Relaxed structures: Ir2Ni

Films of Ir2Ni were cut with (001), (010), (100) or (110) faces. Each has the bulk's composition, and bare surfaces. Indices refer to the conventional cell of the ordered crystal (Immm). On the cubic axes of the simpler crystal in which Ni and Ir aren't told apart, (001) is of the type {110}, (010) is of the type {100}, (100) is of the type {110} and (110) is of the type {111}. The in-plane lattice was held at the bulk's, and all atoms relaxed.

Ir2Ni (Immm), relaxed in r2SCAN:
{"group": "Immm", "cell": {"a": 2.703, "b": 3.688, "c": 7.846}, "sites": [["Ir", "4i", 0, 0, 0.3347], ["Ni", "2a", 0, 0, 0]]}

Ir2Ni (Immm), relaxed in PBEsol:
{"group": "Immm", "cell": {"a": 2.69, "b": 3.679, "c": 7.82}, "sites": [["Ir", "4i", 0, 0, 0.3345], ["Ni", "2a", 0, 0, 0]]}

The (001) surface of Ir2Ni (Immm), 11.7 Å film, relaxed in r2SCAN:
9
Lattice="3.6882 0 0 0 2.703 0 0 0 23.409" pbc="T T F"
Ir 0 0 6.586
Ni 1.844 1.351 7.738
Ir 0 0 9.063
Ir 1.844 1.351 10.415
Ni 0 0 11.704
Ir 1.844 1.351 12.994
Ir 0 0 14.346
Ni 1.844 1.351 15.671
Ir 0 0 16.823

The (001) surface of Ir2Ni (Immm), 11.7 Å film, relaxed in PBEsol:
9
Lattice="3.6787 0 0 0 2.69 0 0 0 23.409" pbc="T T F"
Ir 0 0 6.603
Ni 1.839 1.345 7.757
Ir 0 0 9.08
Ir 1.839 1.345 10.416
Ni 0 0 11.704
Ir 1.839 1.345 12.993
Ir 0 0 14.329
Ni 1.839 1.345 15.652
Ir 0 0 16.806

The (010) surface of Ir2Ni (Immm), 12.9 Å film, relaxed in r2SCAN:
21
Lattice="7.8466 0 0 0 2.703 0 0 0 24.036" pbc="T T F"
Ir 1.243 1.351 6.568
Ni 3.923 1.351 6.567
Ir 6.603 1.351 6.568
Ir 2.633 0 8.294
Ir 5.214 0 8.294
Ni 0 0 8.373
Ir 1.307 1.351 10.172
Ni 3.923 1.351 10.175
Ir 6.539 1.351 10.172
Ni 0 0 12.018
Ir 2.624 0 12.018
Ir 5.222 0 12.018
Ir 1.307 1.351 13.864
Ni 3.923 1.351 13.861
Ir 6.539 1.351 13.864
Ni 0 0 15.663
Ir 2.633 0 15.742
Ir 5.214 0 15.742
Ir 1.243 1.351 17.468
Ni 3.923 1.351 17.469
Ir 6.603 1.351 17.468

The (010) surface of Ir2Ni (Immm), 12.9 Å film, relaxed in PBEsol:
21
Lattice="7.8205 0 0 0 2.69 0 0 0 24.036" pbc="T T F"
Ir 1.243 1.345 6.577
Ni 3.91 1.345 6.577
Ir 6.577 1.345 6.577
Ir 2.622 0 8.306
Ir 5.199 0 8.306
Ni 0 0 8.376
Ir 1.303 1.345 10.177
Ni 3.91 1.345 10.18
Ir 6.517 1.345 10.177
Ni 0 0 12.018
Ir 2.615 0 12.018
Ir 5.206 0 12.018
Ir 1.303 1.345 13.859
Ni 3.91 1.345 13.856
Ir 6.517 1.345 13.859
Ni 0 0 15.66
Ir 2.622 0 15.73
Ir 5.199 0 15.73
Ir 1.243 1.345 17.459
Ni 3.91 1.345 17.459
Ir 6.577 1.345 17.459

The (100) surface of Ir2Ni (Immm), 12.1 Å film, relaxed in r2SCAN:
27
Lattice="7.8466 0 0 0 3.6882 0 0 0 23.76" pbc="T T F"
Ir 1.272 1.844 6.614
Ni 3.923 1.844 6.627
Ir 6.575 1.844 6.614
Ir 2.658 0 7.769
Ir 5.188 0 7.769
Ni 0 0 7.885
Ir 1.313 1.844 9.184
Ni 3.923 1.844 9.224
Ir 6.533 1.844 9.184
Ni 0 0 10.543
Ir 2.628 0 10.541
Ir 5.218 0 10.541
Ir 1.294 1.844 11.88
Ni 3.923 1.844 11.88
Ir 6.552 1.844 11.88
Ni 0 0 13.217
Ir 2.628 0 13.219
Ir 5.218 0 13.219
Ni 3.923 1.844 14.536
Ir 1.313 1.844 14.576
Ir 6.533 1.844 14.576
Ni 0 0 15.875
Ir 2.658 0 15.991
Ir 5.188 0 15.991
Ir 1.272 1.844 17.146
Ni 3.923 1.844 17.133
Ir 6.575 1.844 17.146

The (100) surface of Ir2Ni (Immm), 12.1 Å film, relaxed in PBEsol:
27
Lattice="7.8205 0 0 0 3.6787 0 0 0 23.76" pbc="T T F"
Ir 1.265 1.839 6.633
Ir 6.556 1.839 6.633
Ni 3.91 1.839 6.656
Ir 2.643 0 7.788
Ir 5.178 0 7.788
Ni 0 0 7.899
Ir 1.307 1.839 9.202
Ni 3.91 1.839 9.235
Ir 6.514 1.839 9.202
Ni 0 0 10.55
Ir 2.618 0 10.543
Ir 5.202 0 10.543
Ir 1.295 1.839 11.88
Ni 3.91 1.839 11.88
Ir 6.525 1.839 11.88
Ni 0 0 13.21
Ir 2.618 0 13.217
Ir 5.202 0 13.217
Ni 3.91 1.839 14.525
Ir 1.307 1.839 14.558
Ir 6.514 1.839 14.558
Ni 0 0 15.861
Ir 2.643 0 15.972
Ir 5.178 0 15.972
Ir 1.265 1.839 17.127
Ni 3.91 1.839 17.104
Ir 6.556 1.839 17.127

The (110) surface of Ir2Ni (Immm), 13.0 Å film, relaxed in r2SCAN:
18
Lattice="4.5409 0.0001 0 -2.2386 3.9507 0 0 0 23.857" pbc="T T F"
Ir 3.08 0.058 6.534
Ni 0.806 1.383 6.494
Ir -1.468 2.708 6.534
Ir 1.56 0.126 8.656
Ir -0.66 1.419 8.656
Ni 1.598 2.742 8.694
Ni 0.099 0.17 10.837
Ir 2.373 1.49 10.831
Ir 0.127 2.799 10.831
Ir 3.178 0.244 13.026
Ni 0.911 1.564 13.02
Ir -1.355 2.885 13.026
Ir 1.67 0.315 15.201
Ir -0.549 1.608 15.201
Ni 1.715 2.943 15.163
Ir 2.472 1.676 17.323
Ir 0.24 2.977 17.323
Ni 0.205 0.351 17.363

The (110) surface of Ir2Ni (Immm), 13.0 Å film, relaxed in PBEsol:
18
Lattice="4.5257 0 0 -2.2312 3.9375 0 0 0 23.857" pbc="T T F"
Ni 0.807 1.384 6.514
Ir 3.072 0.063 6.551
Ir -1.46 2.704 6.551
Ir 1.559 0.129 8.67
Ir -0.657 1.42 8.67
Ni 1.597 2.741 8.702
Ni 0.099 0.17 10.839
Ir 2.367 1.486 10.837
Ir 0.126 2.792 10.837
Ir 3.166 0.242 13.02
Ni 0.908 1.558 13.018
Ir -1.35 2.874 13.02
Ir 1.664 0.308 15.187
Ir -0.552 1.6 15.187
Ni 1.705 2.925 15.155
Ni 0.201 0.344 17.343
Ir 2.46 1.665 17.306
Ir 0.236 2.961 17.306
